Cubic V7Pt from first principles

This crystal was derived from V7Rh (Im-3m; itself a constructed crystal) by replacing Rh by Pt.

Method
Structure relaxed by r2SCAN in our DFT code. Relaxed separately: PBEsol (our DFT code).

Computing times, on virtual CPUs of a shared AMD EPYC server
Method | k-points | One run
r2SCAN (our DFT code) | 9×9×9 | 25 s on 1 CPU
PBEsol (our DFT code) | 9×9×9 | 16 s on 1 CPU
r2SCAN+SOC (our DFT code) | 9×9×9 | 78 s on 1 CPU
r2SCAN-L (VASP) | 9×9×9 | not given
HSE06 (our DFT code) | 7×7×7 | 58 s on 6 CPUs
N12-SX (VASP) | 8×8×8 | not given
PBEsol+DMFT (w2dynamics) | 14×14×14 | not given
One run is the wall time to compute the 8-atom cell from scratch, at fixed geometry with those k-points, plus any analysis of its bands, orbitals and charges, which differs between methods. N12-SX (VASP) takes its exact exchange from every second k-point along each axis. DMFT's k-points and times are for primitive cells, which can have fewer atoms, and one run covers its bands and all the iterations of its loop.

The resistivity is only the part that phonons cause in a perfect, ordered crystal, by the Boltzmann equation with harmonic phonons and no thermal expansion. In tests, half of 74 compounds measured 1.1 to 2 times r2SCAN's value, or 1.2 to 2.1 times PBEsol's, in part from their defects. A quarter measured more, carbides often several times as much, and a few about a third less than was computed. Spin-orbit coupling is left out, and can matter with Pt: in tests with Ta, W, Re, Ir and Pt, leaving it out put the resistivity 4 to 36% low.

Properties
Property | r2SCAN | PBEsol
Formation energy (eV/atom) | −0.247 | −0.227
Volume per atom (Å³) | 13.34 | 13.08
Resistivity from phonons at 300 K (mean over directions), in μΩ cm | 22.4 | 16.7
Bulk modulus (GPa) | n/a | 221

It has no band gap in r2SCAN, and the states at the Fermi level are mainly V d. It has none in HSE06 or N12-SX either. Dynamical mean-field theory (PBEsol+DMFT in w2dynamics; U = 4.9 eV and J = 0.64 eV on V d) describes the paramagnet at 600 K. Such results depend on U and J. The paramagnet is a Fermi liquid. It has a mass enhancement of 1.3 and no large unscreened d moment.

Stability
At 0 K, r2SCAN finds no imaginary vibration in a supercell of 64 atoms.

Structure
The crystal is cubic (Im-3m). Its primitive cell in POSCAR format:
V7Pt
1.0
-2.9884 2.9884 2.9884
2.9884 -2.9884 2.9884
2.9884 2.9884 -2.9884
V Pt
7 1
Direct
0 0.5 0.5
0.5 0 0.5
0.5 0.5 0
0.5 0.5 0.5
0.5 0 0
0 0 0.5
0 0.5 0
0 0 0